Relaxed structures: amorphous SiO2/HfO2 with an oxide layer of 75% Tc and 25% In

Each slab has the added oxide between SiO2 below and HfO2 above. Learned potentials melted, quenched and relaxed it. DFT then relaxed only its middle, for up to 12 steps.

A slab (Hf24In2O120Si24Tc6), relaxed in r2SCAN:
176
Lattice="10.5 0 0 0 10.5 0 0 0 32" pbc="T T F"
O 7.487 4.775 5.422
O 4.785 4.361 5.531
O 6.222 2.207 5.694
O 2.153 3.563 5.891
O 9.976 4.324 5.856
O 9.567 6.902 5.887
Si 6.265 3.812 5.98
O 1.538 8.068 6.107
O 0.274 1.742 6.181
Si 8.825 5.439 6.185
O 8.296 1.01 6.348
O 9.984 9.557 6.276
O 6.051 10.086 6.254
Si 0.625 3.317 6.426
Si 3.409 4.463 6.414
O 2.889 5.972 6.436
O 4.306 8.141 6.511
Si 10.488 8.053 6.625
Si 6.728 1.001 6.678
Si 9.77 0.587 6.769
Si 2.859 7.511 6.876
Si 5.507 8.925 7.257
O 6.395 3.799 7.601
O 8.242 5.737 7.671
O 6.797 7.999 7.695
O 3.838 4.085 7.948
O 0.604 3.731 7.98
O 6.477 1.127 8.306
O 0.049 7.833 8.277
O 9.853 0.628 8.376
Si 7.15 6.618 8.489
O 2.609 7.785 8.46
Si 5.287 4.387 8.61
O 4.895 9.647 8.576
O 5.663 5.964 8.677
Si 1.274 8.191 9.302
Si 5.669 0.263 9.48
Si 0.862 3.385 9.493
O 1.365 1.841 9.635
Si 0.274 0.628 9.703
O 1.088 9.744 9.772
O 7.837 6.675 9.938
O 5.353 3.762 10.071
O 1.869 4.47 10.108
O 9.928 3.508 10.231
O 4.588 1.216 10.251
O 6.573 9.999 10.64
O 1.401 7.405 10.727
O 7.579 2.584 10.888
O 9.788 1.008 10.967
O 3.837 8.515 10.993
Si 9.149 2.488 11.223
Si 6.329 3.513 11.338
Si 7.721 6.304 11.503
Si 2.749 7.446 11.649
Si 4.116 1.837 11.703
Si 2.34 4.511 11.654
O 6.77 5 11.82
O 3.037 3.057 11.863
O 3.201 5.888 11.87
O 9.175 5.817 12.067
O 7.167 7.691 12.116
Si 6.798 9.294 12.129
O 5.451 2.568 12.337
O 3.486 0.506 12.428
Si 3.869 9.415 12.406
O 1.045 4.683 12.616
O 9.355 3.172 12.692
Si 9.966 4.671 12.911
O 2.727 8.379 13.042
O 5.38 9.348 12.957
O 7.902 10.064 13.003
O 9.281 7.666 14.212
O 0.957 2.425 14.402
O 9.73 5.05 14.506
O 7.108 6.038 14.486
In 8.47 9.595 14.88
Tc 8.587 6.366 15.166
O 9.974 0.352 15.597
Tc 0.615 1.681 15.863
O 6.914 10.497 16.041
O 8.203 7.988 16.293
O 3.914 5.984 16.439
O 2.062 1.085 16.45
O 1.429 7.164 16.574
O 4.613 8.944 16.589
O 8.489 5.746 16.838
O 6.08 3.898 16.948
O 10.466 2.866 16.962
Tc 5.867 9.832 17.285
Tc 2.545 6.197 17.382
O 1.839 4.632 17.726
O 5.232 0.648 18.121
Hf 8.379 7.318 18.34
O 9.88 8.691 18.279
O 1.974 9.654 18.255
O 8.386 3.554 18.398
O 6.783 8.815 18.399
Tc 6.769 4.106 18.453
In 0.038 4.106 18.767
O 6.702 5.856 18.912
O 2.973 6.873 18.936
O 10.27 0.702 18.952
O 9.832 6.063 19.035
Tc 0.589 9.658 19.17
O 5.948 3.06 19.525
O 0.517 3.035 20.421
O 0.8 8.255 20.398
O 8.192 7.675 20.459
O 1.092 0.103 20.823
O 4.987 0.06 20.825
O 4.811 7.718 20.848
O 8.231 2.473 20.888
O 4.733 5.178 20.893
O 1.273 5.539 20.895
O 8.265 10.473 20.869
O 8.21 5.234 21.02
Hf 3.148 6.487 21.053
Hf 9.918 6.497 21.141
Hf 6.575 1.15 21.168
Hf 9.92 1.394 21.171
Hf 6.452 6.514 21.221
O 2.912 2.885 22.163
Hf 1.22 3.932 22.293
O 2.806 8.006 22.277
Hf 4.651 9.273 22.273
O 6.236 2.743 22.375
Hf 8.194 3.84 22.421
Hf 8.261 9.128 22.387
Hf 1.266 9.311 22.41
Hf 4.558 3.889 22.458
O 9.951 7.992 22.523
O 6.578 8.019 22.556
O 10.034 2.73 22.704
O 9.969 0.056 22.839
O 9.975 5.265 22.809
O 2.99 5.356 22.843
O 6.552 0.055 22.86
O 6.456 5.279 22.863
O 2.96 10.407 22.889
O 1.217 4.132 24.503
O 4.719 4.129 24.501
O 8.214 4.131 24.5
O 1.221 9.382 24.507
O 4.715 9.38 24.5
O 8.216 9.38 24.503
O 1.217 1.409 24.699
O 4.715 1.408 24.7
O 8.216 1.407 24.697
O 1.218 6.66 24.697
O 4.717 6.657 24.695
O 8.217 6.659 24.698
Hf 2.966 0.294 24.989
Hf 6.465 0.295 24.985
Hf 9.966 0.296 24.988
Hf 2.967 5.545 24.983
Hf 6.466 5.545 24.984
Hf 9.966 5.547 24.985
Hf 1.216 2.882 26.087
Hf 4.716 2.882 26.088
Hf 8.215 2.883 26.085
Hf 1.218 8.131 26.089
Hf 4.717 8.132 26.085
Hf 8.217 8.132 26.088
O 2.965 1.736 26.514
O 6.467 1.737 26.51
O 9.966 1.737 26.512
O 2.968 4.177 26.459
O 6.466 4.179 26.461
O 9.963 4.179 26.459
O 2.968 6.984 26.51
O 6.467 6.986 26.509
O 9.968 6.986 26.512
O 2.97 9.427 26.465
O 6.464 9.428 26.46
O 9.966 9.428 26.463

A slab (Hf24In2O120Si24Tc6), relaxed in r2SCAN:
176
Lattice="10.5 0 0 0 10.5 0 0 0 32" pbc="T T F"
O 8.751 1.072 5.446
O 0.899 1.515 5.562
O 9.747 3.645 5.653
O 7.981 8.925 5.723
O 6.188 0.344 5.923
O 9.071 6.394 5.93
O 3.649 1.097 5.977
Si 9.928 2.061 6.033
Si 7.746 10.481 6.163
O 7.373 4.471 6.302
Si 8.949 4.845 6.435
Si 2.13 1.106 6.561
Si 8.864 7.868 6.605
O 10.311 8.581 6.684
Si 5.07 1.144 6.776
O 5.533 2.681 6.942
O 1.906 10.106 7.138
Si 6.373 3.944 7.452
O 9.815 1.931 7.662
O 2.064 2.247 7.694
O 8.029 0.079 7.769
O 5.334 5.141 7.793
Si 0.784 9.171 7.821
O 9.45 4.824 7.992
O 8.181 7.773 8.09
O 4.922 0.519 8.276
O 1.421 7.861 8.506
Si 9.256 0.728 8.601
O 7.304 3.575 8.746
O 10.433 10.126 8.833
O 3.167 4.187 8.943
Si 4.35 5.271 9.062
O 3.718 6.763 9.141
Si 2.384 2.801 9.158
Si 8.439 4.633 9.265
O 3.264 9.412 9.54
Si 2.66 7.904 9.566
Si 4.145 0.278 9.658
Si 7.773 7.561 9.65
O 7.685 5.956 9.768
O 3.268 1.623 9.91
O 9.096 1.538 9.977
O 1.013 2.94 9.967
O 6.316 8.203 10.017
O 9.257 4.089 10.518
O 5.104 4.835 10.455
Si 10.06 2.704 10.605
O 8.814 8.133 10.761
O 5.228 10.485 10.84
O 2.177 7.636 11.097
Si 5.782 9.024 11.336
O 6.49 2.72 11.718
Si 5.333 3.87 11.706
O 9.18 10.397 12.012
O 4.517 8.306 12.058
O 10.243 2.343 12.155
O 3.959 3.087 12.172
Si 8.634 8.88 12.225
Si 2.937 8.241 12.401
O 6.999 9.071 12.39
O 2.054 4.97 12.681
O 2.28 9.67 12.787
Si 9.537 1.138 12.949
O 5.856 4.813 13.008
Si 6.813 2.521 13.328
O 9.396 8.227 13.463
O 8.155 1.701 13.63
Si 3.898 2.482 13.698
O 2.789 7.219 13.67
O 6.941 4.135 13.77
O 0.204 0.627 13.956
O 5.422 1.976 14.026
Si 1.769 0.065 14.065
O 2.806 1.345 14.063
Tc 2.579 5.433 14.204
O 3.457 3.828 14.56
O 1.228 5.437 15.165
In 10.088 9.001 15.273
O 1.58 9.609 15.336
O 3.955 6.096 15.616
O 6.568 6.987 15.666
O 4.51 8.703 16.035
O 8.321 9.596 16.117
O 7.876 2.054 16.406
Tc 5.068 7.194 16.462
O 0.602 1.731 16.604
O 9.548 4.194 16.726
O 9.943 7.666 17.006
O 2.977 3.272 17.12
Tc 8.214 3.385 17.361
O 6.772 4.403 17.388
Hf 7.991 8.235 17.417
Tc 1.82 2.079 17.707
O 4.445 6.077 18.045
O 6.078 7.679 18.039
O 2.565 0.653 18.183
O 1.375 5.879 18.404
O 8.313 6.23 18.56
O 3.427 8.608 18.571
Hf 3.01 4.806 18.651
Hf 10.312 6.936 18.829
O 8.538 2.877 18.998
O 1.249 2.999 19.077
Hf 6.381 5.677 19.06
O 8.511 8.84 19.208
O 4.808 3.957 19.268
O 0.995 8.655 19.493
Tc 2.679 8.795 20.051
O 2.671 4.758 20.637
O 6.851 4.373 20.657
O 6.573 6.887 20.738
O 3.834 10.017 20.714
O 10.161 4.407 20.85
O 9.818 7.088 20.849
O 6.738 1.777 20.939
O 3.085 7.329 20.86
O 3.179 2.147 21.018
Hf 5.067 3.021 20.983
O 10.187 1.881 21.077
Hf 8.135 8.216 21.076
Hf 8.524 3.076 21.205
Hf 1.306 3.183 21.307
O 1.645 9.813 21.754
O 6.266 9.517 21.858
O 8.589 9.854 22.088
Hf 3.094 0.606 22.338
In 10.361 0.251 22.366
O 4.847 4.388 22.373
Hf 6.563 5.66 22.423
Hf 10.133 5.744 22.412
Hf 3.048 5.835 22.434
Tc 6.736 0.528 22.455
O 8.38 4.484 22.669
O 5.023 1.483 22.8
O 1.375 4.457 22.801
O 1.488 1.727 22.895
O 8.213 1.765 22.894
O 4.846 6.847 22.928
O 1.375 6.945 22.897
O 8.27 7.024 22.861
O 3.136 0.525 24.527
O 6.64 0.524 24.527
O 10.135 0.53 24.529
O 3.135 5.773 24.531
O 6.636 5.774 24.529
O 10.143 5.781 24.534
O 3.137 3.051 24.724
O 6.639 3.05 24.723
O 10.138 3.058 24.72
O 3.137 8.3 24.726
O 6.639 8.3 24.724
O 10.139 8.306 24.723
Hf 1.385 1.939 25.009
Hf 4.887 1.937 25.011
Hf 8.389 1.938 25.012
Hf 1.387 7.188 25.018
Hf 4.888 7.187 25.014
Hf 8.39 7.189 25.013
Hf 3.137 4.522 26.114
Hf 6.638 4.522 26.113
Hf 10.139 4.524 26.115
Hf 3.139 9.774 26.111
Hf 6.64 9.773 26.112
Hf 10.139 9.776 26.113
O 1.386 0.568 26.482
O 4.888 0.566 26.483
O 8.386 0.567 26.488
O 1.386 3.374 26.538
O 4.888 3.374 26.537
O 8.39 3.375 26.54
O 1.388 5.817 26.494
O 4.886 5.815 26.487
O 8.385 5.816 26.485
O 1.388 8.627 26.541
O 4.889 8.625 26.538
O 8.39 8.625 26.54

A slab (Hf24In2O120Si24Tc6), relaxed in r2SCAN:
176
Lattice="10.5 0 0 0 10.5 0 0 0 32" pbc="T T F"
O 8.5 3.417 5.087
O 6.526 1.433 5.605
Si 7.221 2.867 6.007
O 3.839 0.305 6.175
O 5.876 3.805 6.219
Si 9.366 3.855 6.476
Si 5.399 0.698 6.572
O 9.153 5.465 6.629
O 0.466 3.497 6.696
O 6.089 9.77 6.839
O 1.533 9.385 7.026
Si 2.679 0.043 7.323
O 3.312 3.668 7.32
O 8.234 2.994 7.359
O 7.688 7.738 7.417
Si 4.943 3.433 7.53
O 1.906 1.447 7.555
Si 1.785 3.06 7.622
Si 8.811 6.591 7.75
O 5.182 1.82 7.762
O 10.291 7.312 7.942
Si 6.584 8.789 8.007
Si 1.046 8.331 8.205
O 2.461 7.602 8.648
O 5.242 8.067 8.629
O 5.672 4.279 8.71
O 3.459 9.999 8.669
O 8.081 5.749 8.947
O 1.367 3.552 9.118
O 7.314 9.8 9.056
Si 3.756 8.474 9.201
O 0.505 9.265 9.419
Si 6.94 4.794 9.624
O 7.751 3.58 10.342
Si 7.642 9.843 10.617
Si 1.272 3.418 10.711
O 6.229 5.661 10.806
O 3.664 8.376 10.823
Si 10.4 8.781 10.843
O 8.778 8.728 10.878
O 10.295 2.823 11.043
O 0.312 7.228 11.027
O 8.209 0.727 11.237
O 2.498 2.535 11.256
O 6.224 9.603 11.341
O 1.363 4.892 11.389
Si 8.903 3.545 11.488
O 9.282 5.098 11.843
O 4.663 1.266 11.91
Si 0.204 5.89 11.907
O 4.598 3.973 12.024
O 0.468 9.792 11.96
Si 5.423 5.349 12.162
Si 3.773 2.579 12.265
Si 3.827 8.087 12.418
Si 5.496 0 12.49
O 4.621 6.678 12.583
Si 8.132 1.137 12.828
O 8.328 2.75 12.787
O 4.535 9.37 13.146
O 2.461 7.882 13.237
O 6.688 0.641 13.402
O 6.521 5.135 13.402
O 0.406 6.319 13.446
Si 0.256 10.242 13.514
O 9.285 0.402 13.672
O 7.689 7.745 13.71
O 3.304 2.543 13.791
O 1.373 0.793 13.958
Si 1.233 7.521 14.23
O 0.353 8.877 14.392
Tc 7.398 6.307 14.515
Si 2.023 2.1 14.716
O 0.952 3.305 14.723
O 8.875 5.661 15.069
O 1.494 6.811 15.642
In 0.591 4.99 15.726
O 6.433 6.66 15.837
O 2.638 1.695 16.134
O 9.641 4.154 17.088
O 1.831 4.637 17.554
O 6.675 10.136 17.57
O 9.288 9.428 17.786
In 2.33 0.864 17.91
O 5.688 2.122 17.894
O 0.317 1.725 18.048
O 4.531 4.467 18.073
Tc 9.778 3.072 18.466
O 4.317 7.146 18.5
O 1.469 9.583 18.524
Tc 5.762 0.602 18.598
O 4.091 10.488 18.646
Tc 3.022 4.238 18.738
O 8.255 2.493 18.863
Tc 10.309 9.325 19.107
O 2.86 2.56 19.174
O 10.408 3.926 19.78
O 10.16 7.794 19.777
Tc 5.182 7.25 19.93
O 6.115 8.646 19.9
O 9.907 0.078 20.237
O 6.43 0.728 20.2
O 2.875 5.209 20.151
O 6.248 5.894 20.203
O 4.175 7.26 21.372
O 1.269 1.605 22.094
O 8.278 1.583 22.128
O 4.634 1.741 22.082
O 8.325 4.311 22.125
O 1.182 6.843 22.097
O 8.332 6.805 22.096
O 1.216 4.372 22.197
O 4.759 4.664 22.218
O 1.305 9.632 22.158
O 8.19 9.618 22.172
O 4.705 9.742 22.178
Hf 6.705 5.507 22.34
Hf 9.994 0.404 22.431
Hf 6.498 0.477 22.385
Hf 2.853 5.611 22.384
Hf 2.982 0.504 22.546
Hf 10.017 5.686 22.533
O 6.295 7.146 23.47
Hf 8.269 2.95 23.649
Hf 4.729 3.089 23.612
Hf 1.242 8.261 23.607
Hf 8.208 8.257 23.587
Hf 1.228 2.979 23.657
O 3.091 7.137 23.727
Hf 4.71 8.401 23.661
O 6.455 1.899 23.841
O 10.015 1.849 23.915
O 9.989 7.129 23.941
O 2.992 1.896 23.991
O 2.966 4.416 24.072
O 6.56 4.406 24.068
O 9.982 4.397 24.121
O 9.986 9.633 24.055
O 2.98 9.676 24.128
O 6.474 9.655 24.092
O 1.24 3.259 25.769
O 4.737 3.252 25.771
O 8.234 3.255 25.774
O 1.238 8.509 25.77
O 4.739 8.503 25.762
O 8.238 8.507 25.766
O 1.24 0.535 25.956
O 4.74 0.53 25.965
O 8.241 0.535 25.959
O 1.237 5.786 25.968
O 4.738 5.777 25.958
O 8.24 5.782 25.961
Hf 2.989 9.917 26.248
Hf 6.49 9.917 26.248
Hf 9.99 9.918 26.249
Hf 2.985 4.667 26.253
Hf 6.488 4.663 26.252
Hf 9.989 4.669 26.255
Hf 4.74 7.251 27.346
Hf 8.24 7.253 27.349
Hf 1.24 2.002 27.351
Hf 4.739 2.001 27.355
Hf 8.24 2 27.355
Hf 1.239 7.256 27.355
O 2.985 3.294 27.727
O 6.484 3.296 27.731
O 9.991 3.294 27.725
O 2.991 8.546 27.721
O 6.488 8.546 27.72
O 9.988 8.548 27.723
O 2.988 0.852 27.777
O 6.492 0.854 27.776
O 9.99 0.852 27.777
O 2.991 6.105 27.779
O 6.489 6.104 27.772
O 9.987 6.106 27.783

A slab (Hf24In2O120Si24Tc6), relaxed in r2SCAN:
176
Lattice="10.5 0 0 0 10.5 0 0 0 31" pbc="T T F"
O 1.021 2.878 5.096
O 8.848 3.365 5.076
O 9.662 0.844 5.227
O 8.934 8.699 5.224
O 3.728 3.622 5.262
O 1.872 5.429 5.283
O 8.555 5.945 5.306
O 5.6 1.878 5.564
Si 10.038 2.383 5.616
O 6.349 4.383 5.558
Si 2.183 3.877 5.692
Si 7.954 4.515 5.822
O 3.03 7.819 5.91
Si 5.149 3.364 6.01
Si 9.135 7.288 6.025
Si 8.817 10.15 5.958
O 4.617 9.996 6.079
O 7.244 10.468 6.075
Si 1.817 6.752 6.238
O 0.26 7.228 6.203
Si 5.798 0.552 6.455
Si 4.233 8.568 6.745
O 5.679 7.827 6.94
O 10.024 2.492 7.244
O 2.139 3.711 7.312
O 8.171 4.303 7.438
O 8.223 7.359 7.384
O 9.385 9.998 7.46
O 4.959 3.397 7.638
O 2.187 6.271 7.75
O 5.723 0.973 8.037
Si 6.803 7.678 8.109
Si 9.48 3.697 8.186
O 0.044 4.913 8.289
Si 1.66 4.864 8.345
O 3.749 8.803 8.259
O 1.15 9.013 8.257
O 2.451 0.893 8.552
Si 10.202 9.527 8.741
Si 5.362 2.352 8.823
Si 2.535 9.749 8.871
O 6.252 6.442 9.024
O 6.972 8.936 9.116
Si 2.537 2.227 9.611
O 2.116 3.871 9.596
O 10.355 0.341 9.675
O 9.335 3.182 9.691
O 9.425 8.442 9.692
O 6.559 2.842 9.812
O 4.132 2.256 9.861
Si 7.966 8.693 10.408
O 2.716 9.637 10.47
Si 6.02 6.516 10.625
O 1.671 1.741 10.883
Si 0.353 0.811 11.126
O 4.579 7.134 11.07
O 5.953 5.025 11.215
O 7.301 7.378 11.176
Si 9.526 3.285 11.296
Si 6.601 3.567 11.261
O 8.017 9.892 11.452
O 9.798 1.787 11.85
O 0.181 4.302 11.759
O 8.085 3.728 11.862
O 2.613 5.476 11.927
Si 2.33 9.651 12.061
O 0.729 10.061 12.084
Si 3.471 6.805 12.214
O 5.775 2.711 12.404
O 2.553 8.097 12.501
Si 1.463 4.613 12.731
O 3.084 0.162 13.024
O 9.422 7.902 13.289
In 7.99 9.515 13.421
O 2.039 3.363 13.494
O 4.331 6.557 13.625
O 5.884 8.989 13.621
O 0.859 5.862 13.679
O 7.618 1.102 13.812
Tc 6.334 2.235 14.097
O 8.407 5.561 14.188
Tc 9.77 6.516 14.31
In 2.695 1.64 14.4
Tc 5.041 7.881 14.681
O 4.888 1.604 14.772
O 6.801 3.595 14.92
O 3.86 8.666 15.549
O 8.094 9.306 15.452
O 10.417 4.458 15.605
O 6.152 7.214 15.717
O 9.877 7.177 15.845
O 2.296 1.363 16.296
O 7.122 1.188 16.498
O 2.466 4.493 16.684
Tc 7.914 10.259 16.958
Tc 0.823 4.508 17.064
O 7.458 5.246 17.061
O 9.445 0.082 17.533
O 5.542 3.273 17.618
O 4.976 6.064 17.745
O 0.435 5.992 17.876
O 4.484 10.198 17.899
Tc 6.114 4.851 18.013
Hf 2.774 0.611 18.069
O 0.43 3.153 18.062
O 7.042 9.348 18.121
O 1.495 9.685 18.357
O 6.806 1.23 19.7
O 1.681 1.372 19.737
O 6.789 4.588 19.662
Hf 5.464 10.033 19.732
O 4.179 1.241 19.829
O 4.222 4.237 19.76
O 9.54 8.194 19.835
O 9.477 4.606 19.922
O 4.5 8.335 19.895
O 9.689 1.122 19.972
Hf 0.174 6.404 20.016
Hf 0.444 9.852 20.044
Hf 5.612 2.816 20.191
O 1.511 4.86 20.232
Hf 0.407 2.982 20.312
O 1.606 7.696 20.371
O 7.16 9.677 21.012
Hf 8.204 1.064 21.272
Hf 3.174 4.561 21.348
O 7.304 6.478 21.395
Hf 3.269 8.238 21.368
O 1.92 9.943 21.418
Hf 2.953 1.172 21.507
O 7.18 2.921 21.519
Hf 8.194 4.708 21.46
Hf 8.324 8.145 21.509
O 1.928 2.899 21.697
O 9.799 6.387 21.839
O 4.44 10.047 21.8
O 4.463 2.841 21.879
O 9.648 2.893 21.865
O 3.866 6.38 21.895
O 9.593 9.9 21.865
O 0.904 1.159 23.461
O 6.157 1.162 23.481
O 0.904 4.654 23.465
O 6.154 4.661 23.48
O 0.904 8.16 23.463
O 6.157 8.156 23.479
O 3.628 1.158 23.668
O 8.875 1.155 23.665
O 3.63 4.655 23.671
O 8.875 4.657 23.658
O 3.631 8.16 23.67
O 8.876 8.155 23.655
Hf 9.993 2.907 23.943
Hf 9.995 6.406 23.943
Hf 9.993 9.906 23.942
Hf 4.747 2.906 23.966
Hf 4.747 6.408 23.963
Hf 4.745 9.909 23.962
Hf 2.152 1.156 25.051
Hf 7.411 1.154 25.062
Hf 2.156 4.653 25.053
Hf 7.412 4.656 25.06
Hf 2.156 8.157 25.051
Hf 7.413 8.153 25.058
O 0.862 2.906 25.418
O 6.117 2.91 25.44
O 0.863 6.407 25.417
O 6.116 6.408 25.439
O 0.86 9.912 25.416
O 6.116 9.909 25.434
O 3.304 2.904 25.487
O 8.56 2.907 25.476
O 3.302 6.406 25.48
O 8.56 6.406 25.474
O 3.301 9.907 25.484
O 8.559 9.9 25.476

A slab (Hf24In2O120Si24Tc6), relaxed in r2SCAN:
176
Lattice="10.5 0 0 0 10.5 0 0 0 32" pbc="T T F"
O 0.013 8.662 5.344
O 0.058 4.29 5.352
O 8.322 10.027 5.423
O 9.067 2.102 5.46
O 1.52 6.485 5.595
O 8.272 7.332 5.618
O 6.614 1.457 5.742
O 2.605 4.09 5.717
O 2.578 8.879 5.684
O 8.034 4.657 5.814
Si 9.26 3.594 6.021
Si 9.034 8.709 5.993
Si 8.101 0.973 6.096
Si 1.323 4.971 6.091
Si 1.286 8.006 6.072
O 4.821 10.1 6.107
O 4.25 2.17 6.201
O 4.728 7.453 6.238
O 4.949 4.838 6.54
Si 3.943 8.838 6.534
Si 5.319 1.043 6.597
Si 3.852 3.66 6.629
Si 8.076 6.075 6.621
Si 5.199 6.271 7.244
O 6.773 6.34 7.505
O 9.481 3.463 7.638
O 9.126 8.83 7.618
O 8.233 0.871 7.719
O 1.112 4.947 7.72
O 9.29 6.03 7.703
O 1.049 8.034 7.685
O 3.565 8.89 8.113
O 5.707 0.946 8.187
O 3.523 3.583 8.189
Si 10.117 4.784 8.342
Si 10.39 8.672 8.62
O 4.507 6.543 8.691
Si 7.152 0.854 8.938
O 1.491 1.993 8.966
O 0.196 10.201 8.981
Si 3.863 7.912 9.345
Si 2.767 2.961 9.436
Si 0.808 0.818 9.939
O 7.575 2.12 9.882
O 10.082 4.689 9.925
O 10.091 7.717 9.865
O 7.269 10.079 9.959
O 3.904 2.124 10.226
O 2.479 7.827 10.204
O 4.876 8.714 10.331
O 2.315 4.135 10.468
O 10.117 1.569 10.754
O 1.759 10.386 10.943
Si 8.597 2.036 11.151
Si 2.072 8.83 11.444
Si 9.8 4.68 11.514
Si 9.862 7.714 11.46
Si 7.566 9.879 11.566
Si 4.144 2.031 11.827
O 8.682 3.528 11.804
O 8.757 8.827 11.782
Si 4.767 9.43 11.792
O 9.376 6.218 11.901
O 4.559 0.501 12.005
O 8.005 0.854 12.122
Si 2.166 4.048 12.095
O 0.767 8.169 12.149
O 0.595 4.279 12.384
O 3.384 8.818 12.424
O 6.286 9.234 12.359
O 2.708 2.534 12.497
O 5.291 2.955 12.487
O 3.031 5.12 12.931
In 4.715 4.414 13.743
O 6.23 5.89 13.774
O 8.366 7.733 14.156
O 8.834 5.057 14.464
Tc 7.708 6.277 14.64
O 3.421 9.96 15.108
O 3.759 7.238 15.4
O 4.915 3.857 15.799
O 0.735 3.483 15.921
Tc 4.033 8.752 16.094
O 5.838 8.933 16.291
O 7.329 6.472 16.355
O 0.747 7.947 16.553
O 8.727 3.923 16.907
O 4.84 1.295 17.026
O 8.551 9.931 17.078
Tc 10.208 3.196 17.21
Tc 4.541 2.936 17.274
O 9.947 1.485 17.459
Hf 7.106 8.113 17.599
O 3.298 8.823 17.618
O 2.918 3.112 17.655
O 7.449 1.917 17.986
Tc 0.276 8.06 18.146
O 9.06 7.646 18.185
Tc 8.217 0.501 18.395
O 5.46 3.46 18.65
O 0.311 3.84 18.731
O 6.039 7.107 18.754
O 0.711 9.63 18.76
O 6.831 9.922 18.936
O 1.105 6.877 19.049
O 9.176 0.55 19.892
O 1.049 1.647 20.541
O 4.327 1.552 20.455
O 4.357 4.946 20.625
O 6.901 4.867 20.643
Hf 5.594 6.579 20.612
O 9.873 8.361 20.719
O 4.805 8.645 20.657
O 6.877 1.72 20.829
Hf 0.371 3.606 20.807
O 1.753 5.125 20.797
Hf 5.599 10.486 20.754
O 9.72 5.355 20.933
Hf 0.621 10.109 20.948
Hf 5.619 3.326 20.962
O 1.92 8.536 21.243
Hf 0.613 6.781 21.356
O 7.335 9.926 21.621
O 9.139 3.076 21.734
O 7.224 7.031 21.735
In 2.829 1.765 21.91
Hf 8.396 1.243 22.13
Hf 3.131 5.042 22.299
Hf 8.164 5.12 22.281
O 4.266 6.774 22.286
Hf 8.505 8.438 22.312
Hf 3.603 8.643 22.44
O 9.761 10.157 22.496
O 1.708 0.263 22.625
O 4.179 3.22 22.554
O 4.757 10.362 22.637
O 1.464 3.424 22.673
O 6.622 3.689 22.869
O 9.701 6.92 22.937
O 1.661 6.319 23.09
O 7.322 1.039 23.783
O 9.861 1.576 23.971
O 9.571 4.661 24.046
O 2.354 8.936 24.048
O 7.393 5.843 24.164
O 7.565 8.674 24.219
O 3.976 5.057 24.28
O 4.881 8.431 24.361
Hf 0.484 3.226 24.526
Hf 5.468 3.538 24.546
Hf 5.91 10.277 24.628
Hf 0.769 10.38 24.561
O 4.773 1.617 24.701
Hf 0.376 6.487 24.783
O 10.418 8.456 24.897
O 1.796 1.776 25.052
Hf 6.047 6.96 25.308
Hf 8.467 1.462 25.471
O 1.412 4.682 25.532
O 7.101 2.957 25.593
Hf 8.256 4.77 25.688
Hf 3.255 8.597 25.764
Hf 8.64 8.74 25.93
O 5.978 5.033 25.995
O 1.959 7.01 25.99
O 9.788 0.012 26.082
Hf 3.382 1.367 26.134
O 9.564 3.15 26.114
Hf 3.266 5.27 26.095
O 7.29 10.418 26.137
O 9.339 6.43 26.174
O 2.061 10.159 26.294
O 4.574 10.178 26.254
O 4.344 6.983 26.528
O 3.713 3.317 26.609
O 7.106 7.718 26.701
